Relaxed structures from a DFT study of an adlayer of CH3 on Cu(111)

They can include metastable forms and reference structures, such as a clean host or a free molecule. Learned potentials proposed many of the starting structures, and made any amorphous part.

A slab (C9Cu64H27), relaxed in rev-vdW-DF2 with the first 32 atoms held:
100
Lattice="10.2041 0 0 -5.102 8.837 0 0 0 22.5" pbc="T T F"
Cu 1.276 0.736 6
Cu 3.826 0.736 6
Cu 6.378 0.736 6
Cu 8.929 0.736 6
Cu 0 2.946 6
Cu 2.551 2.946 6
Cu 5.102 2.946 6
Cu 7.653 2.946 6
Cu -1.276 5.155 6
Cu 1.275 5.155 6
Cu 3.826 5.155 6
Cu 6.378 5.155 6
Cu -2.551 7.364 6
Cu 0 7.364 6
Cu 2.551 7.364 6
Cu 5.102 7.364 6
Cu 0 0 8.083
Cu 2.551 0 8.083
Cu 5.102 0 8.083
Cu 7.653 0 8.083
Cu -1.276 2.209 8.083
Cu 1.275 2.209 8.083
Cu 3.826 2.209 8.083
Cu 6.378 2.209 8.083
Cu -2.551 4.418 8.083
Cu 0 4.418 8.083
Cu 2.551 4.418 8.083
Cu 5.102 4.418 8.083
Cu -3.827 6.628 8.083
Cu -1.276 6.628 8.083
Cu 1.276 6.628 8.083
Cu 3.826 6.628 8.083
Cu -0.014 1.497 10.146
Cu -1.296 3.695 10.121
Cu 6.362 3.682 10.148
Cu -0.049 5.922 10.145
Cu 2.519 5.907 10.115
Cu 5.09 5.893 10.125
Cu 3.808 8.13 10.129
Cu 2.546 1.49 10.217
Cu 5.085 1.476 10.21
Cu 7.641 1.476 10.178
Cu 1.264 3.71 10.174
Cu 3.794 3.685 10.166
Cu -2.594 5.9 10.176
Cu -3.843 8.115 10.169
Cu -1.313 8.104 10.211
Cu 1.242 8.127 10.177
Cu 1.204 0.77 12.212
Cu -0.048 3.004 12.177
Cu 5.076 3.006 12.217
Cu 7.662 2.976 12.193
Cu -1.341 5.128 12.187
Cu 1.202 5.242 12.192
Cu 3.75 5.21 12.168
Cu 5.039 7.346 12.188
Cu 2.563 7.401 12.176
Cu 3.826 0.702 12.303
Cu 6.452 0.777 12.304
Cu 8.97 0.768 12.278
Cu 2.485 3.031 12.317
Cu 6.285 5.115 12.292
Cu -2.66 7.297 12.298
Cu -0.021 7.343 12.274
C -1.364 3.813 13.904
C 3.732 6.755 13.893
C 0.195 0.868 14.034
C 5.512 3.929 14.041
C 0.613 6.268 14.009
C 7.062 0.879 14.225
C -3.05 6.818 14.217
C 4.002 0.391 14.264
H 1.259 0.882 14.325
H 4.955 3.017 14.318
H 8.229 2.998 14.316
C 2.35 3.267 14.299
H -0.356 3.682 14.318
H -1.752 4.741 14.348
H 1.153 5.348 14.291
H 3.344 5.811 14.297
H 4.737 6.882 14.319
H 3.11 7.548 14.333
H 8.108 0.851 14.539
H -0.239 1.758 14.492
H 6.489 3.858 14.526
H 4.957 4.752 14.496
H 6.655 5.9 14.534
H -0.367 6.19 14.488
H 1.166 7.086 14.478
H 4.855 8.822 14.504
H 6.606 1.781 14.647
H -3.603 7.666 14.636
H -0.58 8.323 14.587
H 6.554 0.015 14.668
H 2.986 0.36 14.669
H 4.538 1.253 14.673
H 2.845 2.388 14.722
H 1.322 3.288 14.676
H 2.868 4.155 14.677
H -2.047 6.825 14.659

A slab (C9Cu64H27), relaxed in rev-vdW-DF2 with the first 32 atoms held:
100
Lattice="10.2041 0 0 -5.102 8.837 0 0 0 22.5" pbc="T T F"
Cu 1.276 0.736 6
Cu 3.826 0.736 6
Cu 6.378 0.736 6
Cu 8.929 0.736 6
Cu 0 2.946 6
Cu 2.551 2.946 6
Cu 5.102 2.946 6
Cu 7.653 2.946 6
Cu -1.276 5.155 6
Cu 1.275 5.155 6
Cu 3.826 5.155 6
Cu 6.378 5.155 6
Cu -2.551 7.364 6
Cu 0 7.364 6
Cu 2.551 7.364 6
Cu 5.102 7.364 6
Cu 0 0 8.083
Cu 2.551 0 8.083
Cu 5.102 0 8.083
Cu 7.653 0 8.083
Cu -1.276 2.209 8.083
Cu 1.275 2.209 8.083
Cu 3.826 2.209 8.083
Cu 6.378 2.209 8.083
Cu -2.551 4.418 8.083
Cu 0 4.418 8.083
Cu 2.551 4.418 8.083
Cu 5.102 4.418 8.083
Cu -3.827 6.628 8.083
Cu -1.276 6.628 8.083
Cu 1.276 6.628 8.083
Cu 3.826 6.628 8.083
Cu 2.519 1.492 10.12
Cu 5.09 1.49 10.104
Cu 7.65 1.505 10.149
Cu 3.804 3.714 10.148
Cu -3.846 8.108 10.137
Cu 1.254 8.106 10.14
Cu 3.805 8.119 10.128
Cu -0.021 1.498 10.182
Cu -1.299 3.707 10.237
Cu 1.234 3.699 10.168
Cu 6.36 3.705 10.171
Cu -2.577 5.908 10.201
Cu -0.025 5.904 10.213
Cu 2.534 5.913 10.179
Cu 5.059 5.9 10.164
Cu -1.287 8.112 10.171
Cu 1.27 0.717 12.203
Cu 8.892 0.728 12.211
Cu 3.815 0.809 12.175
Cu 6.337 0.766 12.152
Cu 2.524 2.948 12.171
Cu 5.04 2.941 12.2
Cu 1.318 5.176 12.234
Cu 6.245 5.191 12.229
Cu 5.045 7.397 12.159
Cu 2.543 7.45 12.213
Cu -0.006 2.916 12.315
Cu 7.556 2.943 12.293
Cu -1.334 5.236 12.315
Cu -2.601 7.446 12.252
Cu 0.023 7.442 12.29
Cu 3.776 5.196 12.377
C 3.912 2.068 13.904
C -3.221 8.454 14.006
C 3.589 8.462 13.972
C 2.294 5.048 14.079
C 5.278 5.493 14.067
C 7.05 2.589 14.202
C 0.458 7.943 14.188
H 1.36 0.543 14.302
H 2.909 2.243 14.313
C 0.205 2.622 14.283
H 4.563 2.851 14.317
C -1.495 5.527 14.281
H 2.947 7.651 14.338
H 8.274 0.538 14.418
H 4.269 1.135 14.359
H 1.228 5.016 14.357
H 6.334 5.5 14.379
H 4.581 8.309 14.408
H 6.098 0.015 14.47
H 6.497 1.69 14.488
H 2.742 4.152 14.514
H 4.826 6.403 14.471
H -3.764 7.63 14.481
H -2.231 8.52 14.468
H -0.273 1.703 14.635
H 8.049 2.538 14.649
H 6.518 3.449 14.62
H 4.803 4.646 14.573
H 2.731 5.916 14.58
H -2.025 6.425 14.606
H 0.995 7.096 14.627
H -0.539 7.979 14.642
H 1.236 2.635 14.65
H -0.314 3.484 14.714
H -2.012 4.644 14.668
H -0.483 5.567 14.695

A slab (C10Cu64H30), relaxed in rev-vdW-DF2 with the first 32 atoms held:
104
Lattice="10.2041 0 0 -5.102 8.837 0 0 0 22.5" pbc="T T F"
Cu 1.276 0.736 6
Cu 3.826 0.736 6
Cu 6.378 0.736 6
Cu 8.929 0.736 6
Cu 0 2.946 6
Cu 2.551 2.946 6
Cu 5.102 2.946 6
Cu 7.653 2.946 6
Cu -1.276 5.155 6
Cu 1.275 5.155 6
Cu 3.826 5.155 6
Cu 6.378 5.155 6
Cu -2.551 7.364 6
Cu 0 7.364 6
Cu 2.551 7.364 6
Cu 5.102 7.364 6
Cu 0 0 8.083
Cu 2.551 0 8.083
Cu 5.102 0 8.083
Cu 7.653 0 8.083
Cu -1.276 2.209 8.083
Cu 1.275 2.209 8.083
Cu 3.826 2.209 8.083
Cu 6.378 2.209 8.083
Cu -2.551 4.418 8.083
Cu 0 4.418 8.083
Cu 2.551 4.418 8.083
Cu 5.102 4.418 8.083
Cu -3.827 6.628 8.083
Cu -1.276 6.628 8.083
Cu 1.276 6.628 8.083
Cu 3.826 6.628 8.083
Cu 2.52 1.463 10.143
Cu 5.08 1.507 10.14
Cu 7.654 1.489 10.146
Cu -1.269 3.685 10.14
Cu 1.235 3.681 10.131
Cu 3.832 3.68 10.136
Cu 6.338 3.683 10.141
Cu -2.568 5.931 10.137
Cu 2.53 5.922 10.138
Cu 5.069 5.924 10.142
Cu -1.312 8.097 10.143
Cu 1.283 8.094 10.135
Cu -0.01 1.486 10.241
Cu -0.018 5.903 10.18
Cu -3.848 8.102 10.246
Cu 3.8 8.119 10.242
Cu 3.818 0.76 12.148
Cu 6.377 0.764 12.106
Cu 2.522 2.936 12.107
Cu 7.61 2.979 12.142
Cu 3.791 5.146 12.146
Cu 6.323 5.191 12.111
Cu 1.256 5.149 12.213
Cu -1.324 5.178 12.207
Cu -0.015 7.395 12.209
Cu 1.298 0.75 12.315
Cu 8.884 0.794 12.303
Cu 5.05 7.34 12.317
Cu -0.048 3.041 12.422
Cu 5.077 2.96 12.414
Cu 2.468 7.317 12.427
Cu -2.494 7.359 12.44
C 5.195 0.212 13.705
C 2.649 4.233 13.712
C 7.405 4.421 13.703
H 6.096 0.717 14.088
H 4.356 0.772 14.126
H 2.64 3.199 14.091
H 7.343 3.41 14.118
H 3.559 4.679 14.124
H 6.52 4.945 14.095
H 1.818 4.735 14.189
H -1.943 4.891 14.172
H 0.076 8.073 14.175
C 1.687 0.921 14.261
C 8.553 1.013 14.252
C 5.036 6.91 14.261
C -0.11 3.713 14.356
C 1.923 6.912 14.362
C -1.855 7.068 14.369
C 5.084 2.955 14.464
H 8.166 0.058 14.592
H 2.712 1.118 14.584
H 1.061 1.737 14.61
H 7.862 1.796 14.576
H -0.134 4.787 14.577
H 4.689 5.924 14.581
H 1.007 6.35 14.579
H -0.91 6.555 14.584
H 6.057 7.037 14.608
H -0.673 1.186 14.701
H 4.406 7.677 14.713
H -3.759 8.825 14.708
H -0.994 3.261 14.803
H 2.759 6.378 14.81
H -1.807 8.059 14.82
H 5.952 2.419 14.866
H 4.188 2.473 14.873
H 0.777 3.322 14.857
H 5.116 3.973 14.871
H -2.632 6.491 14.873
H 1.81 7.874 14.864

A slab (C10Cu64H30), relaxed in rev-vdW-DF2 with the first 32 atoms held:
104
Lattice="10.2041 0 0 -5.102 8.837 0 0 0 22.5" pbc="T T F"
Cu 1.276 0.736 6
Cu 3.826 0.736 6
Cu 6.378 0.736 6
Cu 8.929 0.736 6
Cu 0 2.946 6
Cu 2.551 2.946 6
Cu 5.102 2.946 6
Cu 7.653 2.946 6
Cu -1.276 5.155 6
Cu 1.275 5.155 6
Cu 3.826 5.155 6
Cu 6.378 5.155 6
Cu -2.551 7.364 6
Cu 0 7.364 6
Cu 2.551 7.364 6
Cu 5.102 7.364 6
Cu 0 0 8.083
Cu 2.551 0 8.083
Cu 5.102 0 8.083
Cu 7.653 0 8.083
Cu -1.276 2.209 8.083
Cu 1.275 2.209 8.083
Cu 3.826 2.209 8.083
Cu 6.378 2.209 8.083
Cu -2.551 4.418 8.083
Cu 0 4.418 8.083
Cu 2.551 4.418 8.083
Cu 5.102 4.418 8.083
Cu -3.827 6.628 8.083
Cu -1.276 6.628 8.083
Cu 1.276 6.628 8.083
Cu 3.826 6.628 8.083
Cu -0.021 1.482 10.135
Cu -1.3 3.695 10.097
Cu 1.26 3.676 10.13
Cu -2.565 5.901 10.135
Cu 2.528 5.924 10.135
Cu 5.091 5.897 10.108
Cu -3.851 8.11 10.144
Cu 3.779 8.113 10.128
Cu 2.53 1.476 10.215
Cu 5.065 1.49 10.203
Cu 7.617 1.476 10.175
Cu 3.809 3.681 10.165
Cu 6.353 3.707 10.167
Cu -0.001 5.944 10.196
Cu 1.258 8.107 10.239
Cu -1.284 8.126 10.252
Cu -1.285 5.137 12.145
Cu 1.286 5.121 12.144
Cu 3.825 5.204 12.143
Cu 4.973 7.34 12.142
Cu 1.167 0.726 12.223
Cu 8.893 0.736 12.184
Cu -0.075 2.968 12.152
Cu 7.657 2.977 12.186
Cu -2.635 7.333 12.203
Cu 6.378 0.759 12.271
Cu 2.49 2.999 12.258
Cu 5.13 3.028 12.275
Cu 6.373 5.224 12.287
Cu 3.763 0.799 12.353
Cu 0.108 7.425 12.396
H 2.591 6.769 13.599
C 3.674 6.581 13.658
H -0.917 6.724 13.797
C -1.354 3.688 13.859
C 0.207 0.688 14.017
C 1.81 4.076 13.958
C -3.281 6.454 14.035
H 4.106 7.521 14.036
C 5.396 3.525 14.193
H 1.338 5.053 14.174
H 9.339 0.76 14.263
C 3.424 1.061 14.31
H -0.697 2.945 14.327
H 7.85 3.509 14.282
H -1.036 4.662 14.263
H -2.868 7.438 14.312
H 3.891 5.838 14.441
H 5.908 6.429 14.443
H 0.701 1.54 14.503
H 1.192 3.332 14.47
H 2.783 4.12 14.456
H 6.035 4.345 14.525
H -4.523 8.61 14.492
H 2.946 2.003 14.592
H 5.792 2.591 14.602
H 4.398 3.683 14.614
H -2.669 5.718 14.566
C -0.147 7.024 14.555
H 2.818 0.238 14.701
Cu 1.372 8.311 14.682
H 4.423 1.028 14.763
H 7.535 1.771 14.811
H 0.137 6.085 15.042
H -0.748 7.612 15.27
C 7.366 0.984 15.547
H 8.307 0.76 16.06
H 1.853 6.311 16.132
H 6.625 1.322 16.288
C 1.929 7.378 16.366
H 2.944 7.643 16.669
H 1.189 7.69 17.113

A slab (C10Cu64H30), relaxed in rev-vdW-DF2 with the first 32 atoms held:
104
Lattice="10.2041 0 0 -5.102 8.837 0 0 0 22.5" pbc="T T F"
Cu 1.276 0.736 6
Cu 3.826 0.736 6
Cu 6.378 0.736 6
Cu 8.929 0.736 6
Cu 0 2.946 6
Cu 2.551 2.946 6
Cu 5.102 2.946 6
Cu 7.653 2.946 6
Cu -1.276 5.155 6
Cu 1.275 5.155 6
Cu 3.826 5.155 6
Cu 6.378 5.155 6
Cu -2.551 7.364 6
Cu 0 7.364 6
Cu 2.551 7.364 6
Cu 5.102 7.364 6
Cu 0 0 8.083
Cu 2.551 0 8.083
Cu 5.102 0 8.083
Cu 7.653 0 8.083
Cu -1.276 2.209 8.083
Cu 1.275 2.209 8.083
Cu 3.826 2.209 8.083
Cu 6.378 2.209 8.083
Cu -2.551 4.418 8.083
Cu 0 4.418 8.083
Cu 2.551 4.418 8.083
Cu 5.102 4.418 8.083
Cu -3.827 6.628 8.083
Cu -1.276 6.628 8.083
Cu 1.276 6.628 8.083
Cu 3.826 6.628 8.083
Cu 5.059 1.477 10.1
Cu -1.326 3.693 10.141
Cu 1.283 3.674 10.135
Cu 3.788 3.676 10.148
Cu -0.034 5.929 10.139
Cu 5.097 5.901 10.129
Cu 3.791 8.129 10.118
Cu 0 1.482 10.158
Cu 2.512 1.493 10.212
Cu 7.637 1.507 10.175
Cu 6.371 3.704 10.195
Cu -2.592 5.912 10.198
Cu 2.535 5.906 10.155
Cu -3.839 8.116 10.183
Cu -1.295 8.089 10.201
Cu 1.247 8.093 10.167
Cu 6.32 0.768 12.12
Cu 5.055 2.917 12.147
Cu -0.039 2.979 12.136
Cu 1.246 5.178 12.119
Cu 4.992 7.378 12.14
Cu 3.789 0.752 12.205
Cu 8.932 0.776 12.192
Cu 3.839 5.149 12.156
Cu -1.329 5.18 12.181
Cu 2.543 7.408 12.244
Cu -2.619 7.367 12.345
Cu 1.221 0.735 12.371
Cu 2.525 3.005 12.417
Cu 7.602 2.965 12.42
Cu 6.312 5.21 12.374
Cu 0.044 7.378 12.408
C 0.019 4.442 13.713
C 5.148 1.466 13.762
C -0.204 1.072 13.982
H 0.959 4.914 14.035
C 4.859 5.029 13.972
C 2.36 0.028 14.057
H 6.083 0.987 14.085
C -2.686 6.063 14.076
C 3.278 7.505 14.105
H 8.976 1.381 14.192
H 5.202 2.475 14.176
H 0.048 3.445 14.158
H -0.767 4.977 14.245
H 3.781 5.056 14.154
H 4.358 0.954 14.309
H 4.338 7.395 14.348
H -1.813 8.37 14.319
H 2.419 1.054 14.411
H 0.436 1.83 14.426
C 2.553 3.196 14.449
H -2.78 5.024 14.38
H -1.713 6.419 14.407
C 0.363 7.407 14.418
H -0.033 0.15 14.526
C 7.568 2.897 14.459
H 5.212 4.117 14.451
H 5.26 5.87 14.528
H -3.439 6.629 14.621
H 2.747 6.657 14.55
H -3.534 8.365 14.611
H 2.926 8.433 14.563
H 1.058 8.184 14.729
H 7.465 1.872 14.838
H 2.443 4.229 14.8
H 0.748 6.463 14.81
H 1.732 2.648 14.924
H 3.489 2.816 14.87
H -1.713 3.308 14.881
H 6.73 3.452 14.893
H -0.575 7.611 14.951

A slab (C10Cu64H30), relaxed in rev-vdW-DF2 with the first 32 atoms held:
104
Lattice="10.2041 0 0 -5.102 8.837 0 0 0 22.5" pbc="T T F"
Cu 1.276 0.736 6
Cu 3.826 0.736 6
Cu 6.378 0.736 6
Cu 8.929 0.736 6
Cu 0 2.946 6
Cu 2.551 2.946 6
Cu 5.102 2.946 6
Cu 7.653 2.946 6
Cu -1.276 5.155 6
Cu 1.275 5.155 6
Cu 3.826 5.155 6
Cu 6.378 5.155 6
Cu -2.551 7.364 6
Cu 0 7.364 6
Cu 2.551 7.364 6
Cu 5.102 7.364 6
Cu 0 0 8.083
Cu 2.551 0 8.083
Cu 5.102 0 8.083
Cu 7.653 0 8.083
Cu -1.276 2.209 8.083
Cu 1.275 2.209 8.083
Cu 3.826 2.209 8.083
Cu 6.378 2.209 8.083
Cu -2.551 4.418 8.083
Cu 0 4.418 8.083
Cu 2.551 4.418 8.083
Cu 5.102 4.418 8.083
Cu -3.827 6.628 8.083
Cu -1.276 6.628 8.083
Cu 1.276 6.628 8.083
Cu 3.826 6.628 8.083
Cu 2.545 1.476 10.14
Cu 6.358 3.692 10.12
Cu -0.025 5.909 10.119
Cu 2.571 5.886 10.136
Cu -3.863 8.075 10.148
Cu 1.263 8.128 10.113
Cu -0.027 1.5 10.229
Cu 5.067 1.49 10.166
Cu 7.63 1.48 10.174
Cu -1.273 3.707 10.183
Cu 1.249 3.686 10.174
Cu 3.814 3.713 10.202
Cu -2.584 5.93 10.164
Cu 5.066 5.877 10.167
Cu -1.324 8.108 10.203
Cu 3.815 8.132 10.164
Cu 1.355 0.565 12.126
Cu 2.528 7.354 12.141
Cu 6.281 0.752 12.245
Cu 2.567 2.965 12.181
Cu 5.14 3.008 12.225
Cu 7.623 2.99 12.156
Cu 1.279 5.191 12.155
Cu 6.378 5.163 12.165
Cu -1.357 5.338 12.191
Cu 5.079 7.294 12.184
Cu -0.015 7.397 12.155
Cu 3.822 0.758 12.321
Cu 8.852 0.754 12.3
Cu -0.062 3.059 12.367
Cu 3.85 5.104 12.643
Cu -2.608 7.267 13.311
C 2.252 1.472 13.726
C 1.364 6.599 13.772
C 6.582 3.598 13.857
H 1.293 0.995 13.997
H 2.079 2.523 13.992
H -0.798 5.207 14.025
C 5.221 0.595 14.085
C 4.654 6.638 14.073
H 7.587 3.336 14.219
H 6.378 4.603 14.239
H 1.415 5.606 14.245
H 0.469 7.073 14.176
H 2.196 7.17 14.204
H 4.896 7.703 14.187
C 8.562 0.699 14.276
H 6.242 0.394 14.437
H 2.977 1.081 14.436
H 5.889 2.923 14.362
C -0.039 3.256 14.381
C 3.659 4.04 14.43
C -1.548 5.932 14.38
H -0.509 8.616 14.459
H 4.889 1.509 14.585
H 3.833 2.975 14.566
H 5.45 6.086 14.572
H 3.725 6.477 14.623
H 2.95 8.639 14.64
H 9.572 0.69 14.704
H 8.037 1.575 14.668
H 0.651 4.032 14.74
H 0.291 2.309 14.809
H -1.02 3.473 14.813
H 2.667 4.27 14.843
H 4.408 4.56 15.03
H -2.294 5.381 14.952
H -1.012 6.599 15.063
C -3.088 7.862 15.247
H -3.931 8.556 15.325
H -2.185 8.332 15.662
H -3.317 6.961 15.828

A slab (C11Cu64H33), relaxed in rev-vdW-DF2 with the first 32 atoms held:
108
Lattice="10.2041 0 0 -5.102 8.837 0 0 0 22.5" pbc="T T F"
Cu 1.276 0.736 6
Cu 3.826 0.736 6
Cu 6.378 0.736 6
Cu 8.929 0.736 6
Cu 0 2.946 6
Cu 2.551 2.946 6
Cu 5.102 2.946 6
Cu 7.653 2.946 6
Cu -1.276 5.155 6
Cu 1.275 5.155 6
Cu 3.826 5.155 6
Cu 6.378 5.155 6
Cu -2.551 7.364 6
Cu 0 7.364 6
Cu 2.551 7.364 6
Cu 5.102 7.364 6
Cu 0 0 8.083
Cu 2.551 0 8.083
Cu 5.102 0 8.083
Cu 7.653 0 8.083
Cu -1.276 2.209 8.083
Cu 1.275 2.209 8.083
Cu 3.826 2.209 8.083
Cu 6.378 2.209 8.083
Cu -2.551 4.418 8.083
Cu 0 4.418 8.083
Cu 2.551 4.418 8.083
Cu 5.102 4.418 8.083
Cu -3.827 6.628 8.083
Cu -1.276 6.628 8.083
Cu 1.276 6.628 8.083
Cu 3.826 6.628 8.083
Cu 2.515 1.466 10.146
Cu 7.636 1.482 10.133
Cu -1.267 3.664 10.144
Cu 1.231 3.664 10.139
Cu 3.836 3.677 10.135
Cu -0.018 5.901 10.124
Cu 2.544 5.938 10.139
Cu 5.09 5.926 10.146
Cu 1.295 8.102 10.144
Cu -0.012 1.493 10.215
Cu 5.077 1.502 10.167
Cu 6.34 3.689 10.167
Cu -2.581 5.934 10.154
Cu -3.83 8.102 10.21
Cu -1.328 8.104 10.153
Cu 3.803 8.101 10.216
Cu 2.531 2.939 12.121
Cu -1.284 5.171 12.114
Cu 1.255 5.166 12.109
Cu 3.822 5.175 12.121
Cu -0.019 7.362 12.114
Cu 3.764 0.748 12.19
Cu 6.364 0.745 12.162
Cu 8.882 0.764 12.213
Cu 7.639 2.952 12.163
Cu 6.336 5.203 12.191
Cu 1.249 0.718 12.298
Cu 5.105 7.397 12.299
Cu 5.102 2.945 12.473
Cu 0.003 3.036 12.682
Cu -2.462 7.312 12.727
Cu 2.473 7.316 12.679
C -2.389 4.41 13.709
C 2.508 4.443 13.656
C 0.086 8.701 13.708
C 2.522 1.345 13.915
C 7.87 1.347 13.916
C 5.199 5.979 13.916
H -1.478 4.938 14.024
H 1.605 4.964 14.005
H 0.086 7.648 14.022
H 2.46 3.474 14.144
H 3.324 4.968 14.142
C -4.975 8.763 14.092
H 4.326 0.296 14.198
H 6.055 0.283 14.206
H 1.643 1.887 14.245
H 3.399 1.907 14.219
H 6.967 1.867 14.217
H 7.885 3.451 14.209
H 5.15 4.939 14.22
H 7.009 4.942 14.198
H 4.289 6.469 14.244
H 7.852 0.343 14.325
H 8.73 1.865 14.327
H 2.521 0.387 14.422
H 0.089 0.961 14.425
H 6.027 6.459 14.423
H 4.313 8.278 14.426
C 5.166 2.908 14.532
H -4.127 8.274 14.57
C 0.079 3.387 14.765
C -2.017 7.055 14.758
C 2.207 7.075 14.761
H 5.171 1.891 14.942
H 6.049 3.412 14.942
H 0.086 4.474 14.939
H -1.072 6.51 14.894
H 1.269 6.525 14.935
H 4.29 3.414 14.96
H -0.785 3.011 15.332
H 0.968 3.004 15.287
H -2.77 6.473 15.307
H 2.983 6.497 15.284
H -1.892 7.998 15.307
H 2.099 8.011 15.328

A slab (C11Cu64H33), relaxed in rev-vdW-DF2 with the first 32 atoms held:
108
Lattice="10.2041 0 0 -5.102 8.837 0 0 0 22.5" pbc="T T F"
Cu 1.276 0.736 6
Cu 3.826 0.736 6
Cu 6.378 0.736 6
Cu 8.929 0.736 6
Cu 0 2.946 6
Cu 2.551 2.946 6
Cu 5.102 2.946 6
Cu 7.653 2.946 6
Cu -1.276 5.155 6
Cu 1.275 5.155 6
Cu 3.826 5.155 6
Cu 6.378 5.155 6
Cu -2.551 7.364 6
Cu 0 7.364 6
Cu 2.551 7.364 6
Cu 5.102 7.364 6
Cu 0 0 8.083
Cu 2.551 0 8.083
Cu 5.102 0 8.083
Cu 7.653 0 8.083
Cu -1.276 2.209 8.083
Cu 1.275 2.209 8.083
Cu 3.826 2.209 8.083
Cu 6.378 2.209 8.083
Cu -2.551 4.418 8.083
Cu 0 4.418 8.083
Cu 2.551 4.418 8.083
Cu 5.102 4.418 8.083
Cu -3.827 6.628 8.083
Cu -1.276 6.628 8.083
Cu 1.276 6.628 8.083
Cu 3.826 6.628 8.083
Cu -0.022 1.506 10.113
Cu 2.537 1.48 10.136
Cu -0.052 5.887 10.129
Cu 2.569 5.873 10.141
Cu -3.819 8.092 10.101
Cu 3.796 8.121 10.106
Cu 1.243 8.158 10.141
Cu 5.098 1.474 10.2
Cu 7.601 1.498 10.211
Cu -1.286 3.71 10.207
Cu 1.233 3.689 10.155
Cu 3.803 3.706 10.195
Cu 6.347 3.694 10.188
Cu -2.548 5.894 10.205
Cu 5.081 5.862 10.199
Cu -1.303 8.103 10.154
Cu 1.218 0.723 12.13
Cu 1.201 5.179 12.121
Cu -0.032 7.339 12.127
Cu 2.52 7.386 12.085
Cu 5.081 7.385 12.086
Cu 3.782 0.695 12.219
Cu 8.91 0.787 12.158
Cu 5 2.909 12.247
Cu 2.459 2.961 12.174
Cu 7.66 3.046 12.246
Cu 6.45 5.189 12.291
Cu -2.543 7.349 12.322
Cu -0.045 2.992 12.367
Cu 6.431 0.72 12.613
Cu 3.823 5.242 12.555
Cu -1.198 5.235 13.152
C 1.334 6.662 13.647
C 4.897 8.679 13.71
C 6.689 3.808 13.937
C 1.528 3.242 13.974
H 2.236 7.175 14.015
C -1.524 8.525 14.003
H 9.101 0.276 14.145
C 4.239 2.427 14.088
C -1.08 2.466 14.11
H 1.364 5.671 14.107
C -3.449 6.552 14.069
H 0.496 7.176 14.125
H 4.878 7.651 14.071
H 0.657 0.336 14.192
H 6.621 2.758 14.191
H 2.437 3.778 14.225
H 5.743 4.252 14.216
H 4.485 0.202 14.299
H 3.329 1.907 14.335
H 8.222 1.894 14.272
H 0.703 3.841 14.345
H 5.796 6.091 14.259
H -1.419 7.499 14.338
H -3.503 7.567 14.435
H 2.732 0.143 14.534
H 5.07 1.9 14.547
H 1.528 2.28 14.5
H 4.175 3.43 14.496
H 7.47 4.258 14.541
H -0.255 1.934 14.566
H -1.176 3.423 14.608
C 3.813 5.569 14.624
C 6.741 0.494 14.678
H -2.692 6.04 14.654
H 3.821 6.631 14.903
H 2.557 8.791 14.947
H 2.891 5.171 15.066
H 0.828 8.734 15.112
H 4.634 5.105 15.192
C -0.784 5.404 15.236
H 6.764 1.43 15.257
H 0.169 4.955 15.553
H -0.742 6.452 15.572
H -1.562 4.921 15.854

A slab (C11Cu64H33), relaxed in rev-vdW-DF2 with the first 32 atoms held:
108
Lattice="10.2041 0 0 -5.102 8.837 0 0 0 22.5" pbc="T T F"
Cu 1.276 0.736 6
Cu 3.826 0.736 6
Cu 6.378 0.736 6
Cu 8.929 0.736 6
Cu 0 2.946 6
Cu 2.551 2.946 6
Cu 5.102 2.946 6
Cu 7.653 2.946 6
Cu -1.276 5.155 6
Cu 1.275 5.155 6
Cu 3.826 5.155 6
Cu 6.378 5.155 6
Cu -2.551 7.364 6
Cu 0 7.364 6
Cu 2.551 7.364 6
Cu 5.102 7.364 6
Cu 0 0 8.083
Cu 2.551 0 8.083
Cu 5.102 0 8.083
Cu 7.653 0 8.083
Cu -1.276 2.209 8.083
Cu 1.275 2.209 8.083
Cu 3.826 2.209 8.083
Cu 6.378 2.209 8.083
Cu -2.551 4.418 8.083
Cu 0 4.418 8.083
Cu 2.551 4.418 8.083
Cu 5.102 4.418 8.083
Cu -3.827 6.628 8.083
Cu -1.276 6.628 8.083
Cu 1.276 6.628 8.083
Cu 3.826 6.628 8.083
Cu 2.506 1.451 10.141
Cu 5.12 1.463 10.134
Cu -1.313 3.672 10.106
Cu 1.269 3.687 10.096
Cu 3.824 3.735 10.14
Cu -2.568 5.904 10.14
Cu -0.009 5.931 10.105
Cu -0.009 1.445 10.21
Cu 7.621 1.476 10.203
Cu 6.375 3.68 10.161
Cu 2.573 5.917 10.208
Cu 5.073 5.893 10.192
Cu -3.84 8.127 10.191
Cu -1.275 8.106 10.163
Cu 1.259 8.128 10.2
Cu 3.818 8.108 10.187
Cu 3.836 0.767 12.142
Cu 5.084 2.924 12.138
Cu -0.041 2.964 12.117
Cu 2.527 2.962 12.085
Cu -1.264 5.153 12.118
Cu 1.244 5.186 12.111
Cu 6.372 5.123 12.207
Cu 5.144 7.346 12.23
Cu -2.527 7.392 12.215
Cu 8.81 0.757 12.278
Cu 7.597 2.926 12.318
Cu -0.007 7.431 12.312
Cu 2.476 7.464 12.281
Cu 1.227 0.846 12.605
Cu 3.714 5.151 12.594
Cu 6.236 0.824 13.187
C 3.72 2.28 13.664
C 0.146 4.346 13.695
C 3.499 8.303 13.948
H 2.822 2.801 14.028
C 6.544 4.145 13.998
C -1.581 7.751 13.999
H 3.693 1.297 14.139
C 8.515 2.227 14.074
H 4.56 2.799 14.132
H 0.191 3.336 14.101
H 1.044 4.815 14.097
C 5.945 6.897 14.067
C 1.068 6.999 14.068
H -0.714 4.844 14.18
H 3.577 7.259 14.219
H 4.443 8.759 14.219
H -0.733 1.758 14.257
H 6.459 3.117 14.332
H 5.641 4.656 14.309
H -3.359 6.373 14.348
H 1.949 6.402 14.257
H -2.471 8.279 14.319
H -0.728 8.333 14.328
H -1.643 3.23 14.476
H 7.401 4.607 14.501
H 5.099 6.357 14.482
H 0.219 6.457 14.461
H -1.551 6.776 14.502
H -4.217 7.894 14.493
H 7.752 1.693 14.63
H 1.147 7.923 14.63
H 2.719 8.754 14.554
C 1.233 1.223 14.667
C 3.4 4.966 14.657
H 1.216 2.289 14.931
H 2.467 4.451 14.924
H 2.161 0.843 15.113
H 4.192 4.352 15.103
H 0.418 0.758 15.242
H 3.398 5.907 15.229
C 5.854 1.052 15.273
H 4.915 0.58 15.602
H 5.792 2.101 15.599
H 6.651 0.593 15.885
